Relaxed surfaces of N3Fe4 (I4/mmm)

Miller indices refer to the conventional cell with roughly a = 4.0 Å, c = 7.9 Å. A slab's termination, or an adsorbate's site, needn't be the most stable one. Unless it was free, the lattice is the bulk crystal's, which may come from another functional.

A (101) slab (24 Fe and 18 N atoms, net moment 73.4 μB), relaxed in r2SCAN:
42
Lattice="4.0243 0 0 0 9 0 0 0 24.9388" pbc="T T F"
N 0 1.519 6.971
Fe 2.012 1.685 7.13
N 2.012 3.56 7.163
Fe 0 3.411 7.465
Fe 0 0.136 8.14
N 0 7.326 8.064
Fe 2.012 7.426 8.338
Fe 2.012 3.828 8.989
Fe 0 5.862 9.372
Fe 2.012 0.813 9.591
N 2.012 5.647 9.631
N 0 0.947 9.817
N 2.012 2.741 10.599
Fe 0 2.789 10.592
N 0 7.159 10.927
Fe 2.012 7.207 10.854
Fe 0 0.073 11.553
N 2.012 0.051 11.592
N 0 4.54 11.61
Fe 2.012 4.676 11.589
Fe 2.012 1.865 12.364
Fe 0 6.237 12.575
Fe 0 3.426 13.35
N 2.012 3.562 13.329
N 0 8.05 13.347
Fe 2.012 8.028 13.386
N 2.012 0.943 14.012
Fe 0 0.895 14.085
Fe 2.012 5.313 14.347
N 0 5.36 14.34
N 2.012 7.154 15.121
N 0 2.455 15.308
Fe 0 7.288 15.347
Fe 2.012 2.239 15.566
Fe 0 4.274 15.95
Fe 0 0.676 16.601
Fe 2.012 7.966 16.798
N 2.012 0.775 16.875
Fe 2.012 4.69 17.473
N 0 4.541 17.776
Fe 0 6.417 17.808
N 2.012 6.583 17.968

A (101) slab (12 Fe and 9 N atoms, net moment 37.9 μB), relaxed in r2SCAN with the first 7 atoms held:
21
Lattice="4.0243 0 0 -2.0121 4.5 0 0 0 24.0389" pbc="T T F"
N 2.012 0.001 10.67
Fe 0 0.237 10.788
Fe 2.012 1.801 11.569
Fe 0 3.365 12.351
N 2.012 3.601 12.469
Fe 0 0.901 13.369
N 2.012 0.901 13.369
N 2.012 2.09 7.083
Fe 0 2.318 7.258
Fe 2.012 3.574 8.165
Fe 2.012 0.682 8.557
N 0 0.89 8.782
Fe 0 2.668 9.802
N 2.012 2.69 9.852
N 0 2.734 14.214
Fe 2.012 2.86 14.345
Fe 0 4.493 15.185
Fe 0 1.693 16.018
N 2.012 1.715 16.009
Fe 2.012 3.571 16.737
N 0 3.529 16.848

A (112) slab (40 Fe and 30 N atoms, net moment 108.8 μB), relaxed in r2SCAN:
70
Lattice="5.6912 0 0 0 9.8588 0 0 0 25.7579" pbc="T T F"
N 4.291 2.433 7.287
N 1.377 3.758 7.291
N 5.674 0.067 7.357
N 0.237 6.695 7.41
N 3.046 6.233 7.621
Fe 1.478 5.481 7.738
Fe 4.309 0.874 8.243
Fe 2.881 3.245 8.198
Fe 5.579 3.323 8.183
Fe 4.651 5.773 8.278
Fe 5.596 8.28 8.279
Fe 1.22 0.838 8.503
Fe 2.855 7.711 8.668
N 2.786 1.647 9.364
N 4.265 4.154 9.366
N 1.451 8.927 9.417
N 4.189 9.047 9.386
Fe 0.037 5.009 10.418
Fe 5.667 0.129 10.514
Fe 2.788 4.849 10.485
Fe 4.285 2.428 10.566
Fe 1.483 2.546 10.581
Fe 4.306 7.383 10.597
Fe 1.409 7.42 10.698
Fe 2.823 9.657 10.687
N 1.425 5.722 11.627
N 0.023 3.314 11.672
N 4.259 5.741 11.678
N 1.429 0.731 11.798
N 4.227 0.759 11.78
N 5.677 8.267 11.86
Fe 2.841 1.855 12.713
Fe 2.843 6.739 12.746
Fe 1.445 4.115 12.777
Fe 4.277 4.116 12.784
Fe 0.004 1.429 13.045
Fe 0.003 6.404 13.012
Fe 1.4 9.028 12.981
Fe 4.26 9.027 12.973
N 2.86 4.876 13.898
N 4.309 2.525 13.978
N 1.417 2.554 13.96
N 1.42 7.421 14.13
N 4.278 7.402 14.08
N 2.823 9.829 14.086
Fe 0.023 3.486 15.071
Fe 1.437 5.723 15.06
Fe 1.362 0.738 15.177
Fe 4.252 0.856 15.192
Fe 2.869 3.155 15.244
Fe 4.231 5.76 15.161
Fe 2.809 8.134 15.34
Fe 0.057 8.293 15.273
N 1.394 4.216 16.341
N 0.06 1.637 16.394
N 4.348 4.096 16.371
N 4.272 8.989 16.392
Fe 5.682 5.432 17.09
Fe 1.625 2.446 17.255
Fe 4.228 2.41 17.515
Fe 2.941 4.863 17.479
Fe 3.885 7.37 17.48
Fe 5.655 0.039 17.56
Fe 2.958 9.819 17.575
Fe 1.368 7.662 18.02
N 5.49 6.91 18.137
N 2.608 6.448 18.348
N 2.863 3.218 18.401
N 4.246 0.851 18.471
N 1.468 9.385 18.467

A (100) slab (24 Fe and 18 N atoms, net moment 77.2 μB), relaxed in r2SCAN:
42
Lattice="4.0243 0 0 0 8.0502 0 0 0 24.2007" pbc="T T F"
N 0 1.925 6.933
N 0 6.125 6.933
Fe 2.012 1.995 7.081
Fe 0 4.025 7.117
N 2.012 4.025 7.063
Fe 2.012 6.055 7.081
Fe 0 0 7.179
Fe 2.012 0 9.043
Fe 0 2.253 9.033
Fe 0 5.797 9.033
N 0 0 9.131
N 2.012 2.05 9.122
Fe 2.012 4.025 9.102
N 2.012 6 9.122
Fe 0 0 11.098
Fe 2.012 1.767 11.104
N 0 2.006 11.101
Fe 0 4.025 11.123
N 2.012 4.025 11.085
N 0 6.044 11.101
Fe 2.012 6.283 11.104
N 0 0 13.116
Fe 2.012 0 13.078
N 2.012 2.019 13.1
Fe 0 2.258 13.097
Fe 2.012 4.025 13.103
Fe 0 5.792 13.097
N 2.012 6.031 13.1
Fe 0 0 15.099
N 0 1.975 15.078
N 2.012 4.025 15.07
N 0 6.075 15.078
Fe 2.012 1.772 15.168
Fe 0 4.025 15.158
Fe 2.012 6.278 15.168
Fe 2.012 4.025 17.021
N 0 0 17.138
Fe 2.012 0 17.084
Fe 0 2.03 17.12
Fe 0 6.02 17.12
N 2.012 2.1 17.268
N 2.012 5.95 17.268

A (001) slab (12 Fe and 9 N atoms, net moment 38.5 μB), relaxed in r2SCAN with the first 7 atoms held:
21
Lattice="4.0243 0 0 0 4.0243 0 0 0 24.4668" pbc="T T F"
Fe 2.012 0 11.095
Fe 0 2.012 11.095
N 2.012 2.012 11.095
Fe 0 0 12.844
N 2.012 0 13.108
N 0 2.012 13.108
Fe 2.012 2.012 13.372
N 0 0 6.809
Fe 2.012 0 7.07
Fe 0 2.012 7.07
Fe 2.012 2.012 8.726
N 2.012 0 9.12
N 0 2.012 9.12
Fe 0 0 9.285
N 0 0 15.069
Fe 2.012 0 15.121
Fe 0 2.012 15.121
Fe 2.012 2.012 16.942
N 2.012 0 17.128
N 0 2.012 17.128
Fe 0 0 17.155
